Tetragonal BeNaAgSnSe4 from first principles

BeNaAgSnSe4 was modelled from BeAg2SnSe4 (I-42m; itself a constructed crystal) by replacing 50% of the Ag by Na in an ordered pattern.

We optimised the atoms and lattice with plane-wave PBEsol in VASP, keeping the symmetry. We then ran the hybrid HSE06 (VASP) on the result. For comparison we relaxed it with the machine-learned potential PET-OMAD-S and r2SCAN (VASP).

Computing times, on virtual CPUs of a shared Intel Xeon server
Method | k-points | One run
PBEsol (VASP) | 7×7×7 | 2.3 min on 1 CPU
r2SCAN (VASP) | 7×7×7 | 3.9 min on 2 CPUs
MS0 (VASP) | 7×7×7 | 5.2 min on 2 CPUs
N12-SX (VASP) | 4×4×4 | 9.9 min on 16 CPUs
HSE06 (VASP) | 4×4×4 | 8.3 min on 16 CPUs
PET-OMAD-S | n/a | under 1 s on 1 CPU
One run is the wall time to compute the 8-atom cell from scratch, at fixed geometry with those k-points, plus any analysis of its bands, orbitals and charges, which differs between methods.

Property | Method and value
Band gap (eV) | PBEsol gives 0.14, HSE06 gives 1.11, r2SCAN gives 0.60
Formation energy (eV/atom) | PBEsol gives −0.492, PET-OMAD-S gives −0.495, r2SCAN gives −0.635
Volume per atom (Å³) | PBEsol gives 24.74, PET-OMAD-S gives 24.71, r2SCAN gives 25.24
Bulk modulus (GPa) | PBEsol gives 47, PET-OMAD-S gives 46
Harmonic-mean electron mass (m_e) | r2SCAN gives 0.173
Harmonic-mean hole mass (m_e) | r2SCAN gives 1.02

At 0 K, PBEsol finds no imaginary vibration at the zone centre. Its PBEsol energy of mixing from BeAg2SnSe4 and BeNa2SnSe4 in the I-42m structure is +3 meV/atom.

The crystal is tetragonal (I-4). Its primitive cell in extended XYZ format, in Å:
8
Lattice="0 -5.4872 0 -5.4872 0 0 2.7436 2.7436 -6.5723" pbc="T T T"
Be 0 0 0
Se -1.46 -1.567 -5.149
Se -4.311 -1.283 -1.423
Se 1.46 1.567 -5.149
Se -1.176 -4.204 -1.423
Na -2.744 0 -3.286
Ag 0 -2.744 -3.286
Sn -2.744 -2.744 0

Na has 4 Se at 2.75 Å; Be has 4 Se at 2.25 Å; Ag has 4 Se at 2.64 Å.